Relaxed point defects in ScTaO4 (I41md)

Each is one defect in a periodic cell, named by the atoms that it adds and removes. Nearby atoms may have rearranged, and its site needn't be the most stable one. Unless it was free, the lattice is the bulk crystal's, which may come from another functional.

One O vacancy (O63Sc16Ta16), relaxed in r2SCAN:
95
Lattice="6.7284 -6.7284 6.288 13.4568 0 12.5761 -13.4568 13.4568 0" pbc="T T T"
Sc -6.728 6.727 0.01
O -3.352 4.693 1.495
O -10.079 11.423 1.481
O 0 1.276 1.645
O -6.728 8.027 1.678
O 2.017 0 3.053
Ta -6.728 6.727 3.075
O -4.698 6.72 3.061
Sc -10.091 10.092 3.142
O -8.026 10.09 3.237
O -1.289 3.265 3.268
O -6.728 8.062 4.627
Ta -6.728 10.107 4.644
Sc 3.347 0 4.715
Ta 0 3.143 4.661
Sc -3.363 6.724 4.711
O 3.37 -2.068 4.809
O -3.346 4.654 4.809
Ta 3.369 -3.363 6.217
O 5.395 -3.373 6.208
O -1.328 3.299 6.186
O 1.328 3.299 6.186
O -5.395 10.083 6.208
Sc 6.728 0.007 6.305
Sc -6.728 6.737 6.262
Sc 0 6.709 6.27
O 2.062 0.004 6.386
O 4.658 -0.011 6.378
O -4.66 6.719 6.379
O -2.067 6.735 6.38
Ta 3.371 -0.002 7.791
O 3.369 2.028 7.777
O 3.35 4.695 7.769
Ta -3.357 6.729 7.785
O -3.36 8.756 7.775
O -3.377 11.422 7.783
Sc 6.728 -3.397 7.868
Sc 0 3.36 7.854
O 0 5.426 7.949
O 6.728 -1.329 7.964
O 6.728 1.28 7.951
O 0 8.027 7.956
O 4.694 0.004 9.344
O 8.762 0.004 9.344
O -2.032 6.722 9.348
O 2.032 6.722 9.348
Ta 6.728 -0.067 9.397
Sc 3.363 3.364 9.43
Ta 0 6.73 9.357
Sc -3.362 10.085 9.433
O 1.297 3.361 9.525
O 5.431 3.39 9.529
O -1.298 10.093 9.525
O 8.017 -3.463 9.556
O 6.728 -1.286 10.914
O 6.728 1.369 10.922
Ta 6.728 3.345 10.937
O 0 5.39 10.921
O 0 8.06 10.92
Ta 0 10.089 10.931
Sc 10.091 -0.004 10.999
Sc 3.382 6.728 11.003
O 10.12 -4.668 11.096
O 10.074 -2.074 11.097
O 3.368 2.066 11.099
O 3.359 4.661 11.097
Ta 10.104 -3.372 12.505
O 12.122 -3.368 12.492
Ta 3.36 3.366 12.505
O 5.393 3.387 12.491
O 8.063 3.387 12.491
O 1.335 10.089 12.492
O 8.795 0.007 12.668
O 11.388 -0.009 12.667
O 2.07 6.718 12.666
O 4.667 6.733 12.674
Ta 10.085 0.001 14.073
O 10.089 2.027 14.063
Sc 6.728 3.364 14.143
Ta 3.357 6.726 14.079
O 3.36 8.757 14.065
Sc 13.457 -3.425 14.151
O 13.457 -1.324 14.209
O 6.728 5.431 14.241
Ta 13.457 -0.061 15.602
O 11.439 0 15.63
O 4.698 6.72 15.637
Sc 10.09 3.356 15.721
O 14.754 -3.338 15.817
O 8.026 3.364 15.813
O 13.457 -1.271 17.204
O 6.728 5.386 17.208
O 16.817 -4.662 17.387
O 10.066 2.06 17.384
Ta 10.081 3.357 18.793
